Relaxed crystal structures

Zr6C5 (C2/m), relaxed in r2SCAN:
{"group": "C2/m", "cell": {"a": 5.786, "b": 10.001, "c": 5.786, "beta": 109.57}, "sites": [["Zr", "4i", 0.2385, 0, 0.7621], ["Zr", "8j", 0.2404, 0.1742, 0.2459], ["C", "2a", 0, 0, 0], ["C", "4g", 0, 0.3314, 0], ["C", "4h", 0, 0.1667, 0.5]]}
